Relaxed structures: Ag(001) on ZrO2(210) (polar orthorhombic hafnia structure)

The metal film is strained to fit the substrate, and the learned potential PET-MAD placed it. DFT then relaxed the substrate's upper half and the film's two nearest planes, with the rest of the film rigid.

The substrate's slab alone (64 O and 32 Zr atoms), relaxed in r2SCAN+rVV10:
96
Lattice="0 -10.1686 0 11.4129 -5.0843 0 0 0 28.0916" pbc="T T F"
O 10.273 -14.348 5.537
O 10.273 -9.264 5.537
O 4.438 -8.983 5.5
O 4.438 -3.899 5.5
Zr 5.986 -10.02 6.143
Zr 5.986 -4.936 6.143
O 7.579 -8.811 6.306
Zr 0.223 -8.08 6.309
O 7.579 -3.727 6.306
Zr 0.223 -2.996 6.309
O 7.705 -11.305 6.546
O 1.831 -9.231 6.485
O 7.705 -6.221 6.546
O 1.831 -4.147 6.485
O 1.883 -6.706 6.622
O 1.883 -1.622 6.622
O 5.22 -11.755 6.891
Zr 3.53 -7.872 6.917
O 5.22 -6.67 6.891
Zr 3.53 -2.788 6.917
Zr 9.207 -10.059 7.046
Zr 9.207 -4.975 7.046
O 10.495 -11.778 7.254
O 10.495 -6.694 7.254
O 11.137 -14.255 8.043
Zr 7.072 -12.623 7.973
O 5.668 -9.215 7.963
O 11.137 -9.17 8.043
Zr 7.072 -7.538 7.973
O 5.668 -4.131 7.963
Zr 1.585 -10.334 8.22
Zr 1.585 -5.25 8.22
O 3.166 -8.957 8.626
O 3.166 -3.873 8.626
O 8.581 -13.968 8.72
O 8.581 -8.883 8.72
O 3.269 -11.482 8.846
O 3.269 -6.398 8.846
O 8.648 -11.444 9.026
O 8.648 -6.36 9.026
Zr 10.329 -12.704 9.271
Zr 10.329 -7.62 9.271
O 0.803 -6.888 9.332
O 0.803 -1.804 9.332
O 5.906 -12 9.575
Zr 4.773 -10.162 9.559
O 5.906 -6.916 9.575
Zr 4.773 -5.077 9.559
O 1.315 -9.414 10.287
Zr 2.507 -7.689 10.34
O 1.315 -4.33 10.287
Zr 2.507 -2.604 10.34
Zr 8.429 -10.09 10.595
O 6.511 -9.416 10.562
Zr 8.429 -5.006 10.595
O 6.511 -4.331 10.562
O 10.08 -13.939 10.899
O 10.08 -8.855 10.899
O 4.034 -8.963 11.067
O 4.034 -3.879 11.067
O 10.137 -11.38 11.183
O 10.137 -6.295 11.183
O 4.136 -11.521 11.284
O 4.136 -6.437 11.284
Zr 5.737 -7.774 11.679
Zr 5.737 -2.69 11.679
O 7.588 -11.665 11.843
O 7.588 -6.58 11.843
O 1.633 -6.653 11.924
O 1.633 -1.569 11.924
Zr 0.231 -10.062 11.955
Zr 0.231 -4.978 11.955
O 8.211 -9.174 12.627
O 8.211 -4.09 12.627
Zr 9.503 -12.56 12.857
Zr 9.503 -7.475 12.857
Zr 3.785 -10.411 12.971
O 2.081 -9.194 12.969
Zr 3.785 -5.327 12.971
O 2.081 -4.109 12.969
O 5.418 -9.227 13.276
O 5.418 -4.143 13.276
O 11.006 -13.818 13.368
O 5.485 -11.752 13.414
O 11.006 -8.733 13.368
O 5.485 -6.667 13.414
O 11.149 -11.326 13.601
Zr 7.084 -10.582 13.564
O 11.149 -6.241 13.601
Zr 7.084 -5.498 13.564
Zr 1.323 -7.461 13.743
Zr 1.323 -2.377 13.743
O 8.453 -11.751 14.357
O 8.453 -6.667 14.357
O 2.863 -6.419 14.394
O 2.863 -1.335 14.394

The strained film alone (56 Ag atoms), relaxed in r2SCAN+rVV10:
56
Lattice="0 -10.1686 0 11.4129 -5.0843 0 0 0 28.0916" pbc="T T F"
Ag 10.007 -14.569 16.624
Ag 8.376 -12.39 16.624
Ag 4.3 -12.027 16.624
Ag 10.822 -10.574 16.624
Ag 6.746 -10.211 16.624
Ag 2.67 -9.848 16.624
Ag 9.191 -8.395 16.624
Ag 5.115 -8.032 16.624
Ag 1.039 -7.669 16.624
Ag 7.561 -6.216 16.624
Ag 3.485 -5.853 16.624
Ag 5.931 -4.037 16.624
Ag 1.855 -3.674 16.624
Ag 0.224 -1.495 16.624
Ag 10.415 -12.571 18.634
Ag 6.339 -12.208 18.634
Ag 8.784 -10.392 18.634
Ag 4.708 -10.029 18.634
Ag 0.632 -9.666 18.634
Ag 11.23 -8.576 18.634
Ag 7.154 -8.213 18.634
Ag 3.078 -7.85 18.634
Ag 9.6 -6.397 18.634
Ag 5.524 -6.034 18.634
Ag 1.447 -5.671 18.634
Ag 7.969 -4.218 18.634
Ag 3.893 -3.855 18.634
Ag 2.263 -1.676 18.634
Ag 10.008 -14.567 20.681
Ag 8.378 -12.388 20.681
Ag 4.302 -12.025 20.681
Ag 10.823 -10.572 20.681
Ag 6.747 -10.209 20.681
Ag 2.671 -9.846 20.681
Ag 9.193 -8.393 20.681
Ag 5.117 -8.03 20.681
Ag 1.041 -7.667 20.681
Ag 7.563 -6.214 20.681
Ag 3.487 -5.851 20.681
Ag 5.932 -4.035 20.681
Ag 1.856 -3.672 20.681
Ag 0.226 -1.493 20.681
Ag 10.416 -12.57 22.718
Ag 6.34 -12.207 22.718
Ag 8.785 -10.391 22.718
Ag 4.709 -10.028 22.718
Ag 0.633 -9.665 22.718
Ag 11.231 -8.575 22.718
Ag 7.155 -8.212 22.718
Ag 3.079 -7.849 22.718
Ag 9.601 -6.396 22.718
Ag 5.525 -6.033 22.718
Ag 1.449 -5.67 22.718
Ag 7.97 -4.217 22.718
Ag 3.894 -3.854 22.718
Ag 2.264 -1.675 22.718
